Relaxed surfaces of LaPdBi (F-43m)

Miller indices refer to the conventional cell with roughly a = 6.9 Å. A slab's termination, or an adsorbate's site, needn't be the most stable one. Unless it was free, the lattice is the bulk crystal's, which may come from another functional.

A (100) slab (10 Bi, 10 La and 10 Pd atoms), relaxed in r2SCAN:
30
Lattice="6.9233 0 0 0 6.9233 0 0 0 32.9482" pbc="T T F"
Pd 1.731 5.192 8.445
Bi 3.522 0.06 9.537
Bi 6.863 3.401 9.537
La 6.879 0.044 9.593
La 3.506 3.418 9.593
Pd 1.731 1.731 11.297
Pd 5.192 5.192 11.298
Bi 6.917 0.006 13.013
La 0.009 3.47 13.01
Bi 3.468 3.456 13.013
La 3.453 6.915 13.01
Pd 5.192 1.731 14.735
Pd 1.731 5.192 14.746
Bi 3.463 0 16.474
La 6.922 0 16.474
La 3.462 3.462 16.474
Bi 6.922 3.462 16.474
Pd 1.731 1.731 18.202
Pd 5.192 5.192 18.213
La 3.453 0.009 19.938
La 0.009 3.453 19.938
Bi 3.468 3.468 19.935
Bi 6.917 6.917 19.935
Pd 5.192 1.731 21.651
Pd 1.731 5.192 21.651
La 3.506 3.506 23.355
Bi 6.863 3.522 23.411
Bi 3.522 6.863 23.411
La 6.879 6.879 23.355
Pd 1.731 1.731 24.503

A (100) slab (5 Bi, 5 La and 5 Pd atoms), relaxed in r2SCAN with the first 6 atoms held:
15
Lattice="4.8955 0 0 0 4.8955 0 0 0 31.2174" pbc="T T F"
Pd 2.448 0 13.012
La 0 0 14.743
Bi 2.448 2.448 14.743
Pd 0 2.448 16.474
Bi 0 0 18.205
La 2.448 2.448 18.205
Bi 2.448 2.448 7.82
La 0 0 7.881
Pd 0 2.448 9.574
Bi 0 0 11.287
La 2.448 2.448 11.279
Pd 2.448 0 19.911
La 0 0 21.626
Bi 2.448 2.448 21.695
Pd 0 2.448 22.952

A (110) slab (6 Bi, 6 La and 6 Pd atoms), relaxed in r2SCAN:
18
Lattice="4.8955 0 0 0 6.9233 0 0 0 27.8788" pbc="T T F"
Bi 0 3.461 7.733
La 0 0.005 7.886
Pd 2.448 1.738 8.078
La 2.448 3.446 10.237
Pd 0 5.266 10.212
Bi 2.448 6.882 10.279
Pd 2.448 1.712 12.721
Bi 0 3.456 12.711
La 0 6.92 12.732
La 2.448 3.458 15.147
Pd 0 5.174 15.158
Bi 2.448 6.918 15.168
Bi 0 3.42 17.6
La 0 6.908 17.642
Pd 2.448 1.804 17.667
Pd 0 5.2 19.801
La 2.448 3.467 19.993
Bi 2.448 6.923 20.146

A (210) slab (10 Bi, 10 La and 10 Pd atoms), relaxed in r2SCAN with the first 12 atoms held:
30
Lattice="6.9233 0 0 -3.4616 7.7405 0 0 0 30.3469" pbc="T T F"
La 0 1.548 12.464
Bi 3.462 1.548 12.464
Pd 1.731 6.966 13.238
Bi 0 4.644 14.012
La 3.462 4.644 14.012
Pd 1.731 2.322 14.786
Bi 0 0 15.56
La 3.462 0 15.56
Pd -1.731 5.418 16.335
La 0 3.096 17.109
Bi 3.462 3.096 17.109
Pd 5.192 0.774 17.883
Bi -0.078 7.711 7.818
La 6.825 0.127 7.984
Pd 1.725 5.523 8.833
La 3.514 2.996 9.335
Bi 0.047 3.105 9.321
Pd 1.688 0.772 10.172
La 0.014 6.178 10.904
Bi 3.507 6.16 10.921
Pd 5.149 3.832 11.655
Bi 0.045 6.21 18.635
La 3.475 6.183 18.669
Pd 1.69 3.876 19.452
La 3.451 1.61 20.17
Bi 0.049 1.509 20.264
Pd -1.769 6.86 20.724
La 0.018 4.678 21.678
Bi 3.361 4.799 21.881
Pd 5.184 2.696 22.058

A (310) slab (10 Bi, 10 La and 10 Pd atoms), relaxed in r2SCAN with the first 9 atoms held:
30
Lattice="6.9233 0 0 0 10.9467 0 0 0 26.5867" pbc="T T F"
La 0 2.189 12.199
Bi 3.462 2.189 12.199
Pd 1.731 7.663 12.199
Pd 5.192 0 13.293
Bi 0 5.473 13.293
La 3.462 5.473 13.293
Pd 1.731 3.284 14.388
La 0 8.757 14.388
Bi 3.462 8.757 14.388
Bi 3.393 0.05 7.831
La 6.808 0.195 7.98
Bi 0.02 3.309 8.923
La 3.482 3.257 8.952
Pd 5.2 8.888 9.126
Bi 3.521 6.537 9.943
La 0.077 6.496 10.007
Pd 1.71 1.094 10.053
Pd 5.182 4.384 11.114
Bi 0.052 9.832 11.105
La 3.488 9.832 11.076
La 3.462 1.113 15.44
Bi 0.068 1.059 15.514
Pd 5.122 6.605 15.519
Pd 1.671 9.713 16.357
La 6.906 4.46 16.532
Bi 3.433 4.406 16.653
Pd 5.21 2.348 17.188
La 3.453 7.712 17.628
Bi 6.786 7.88 17.785
Pd 1.671 5.83 18.297
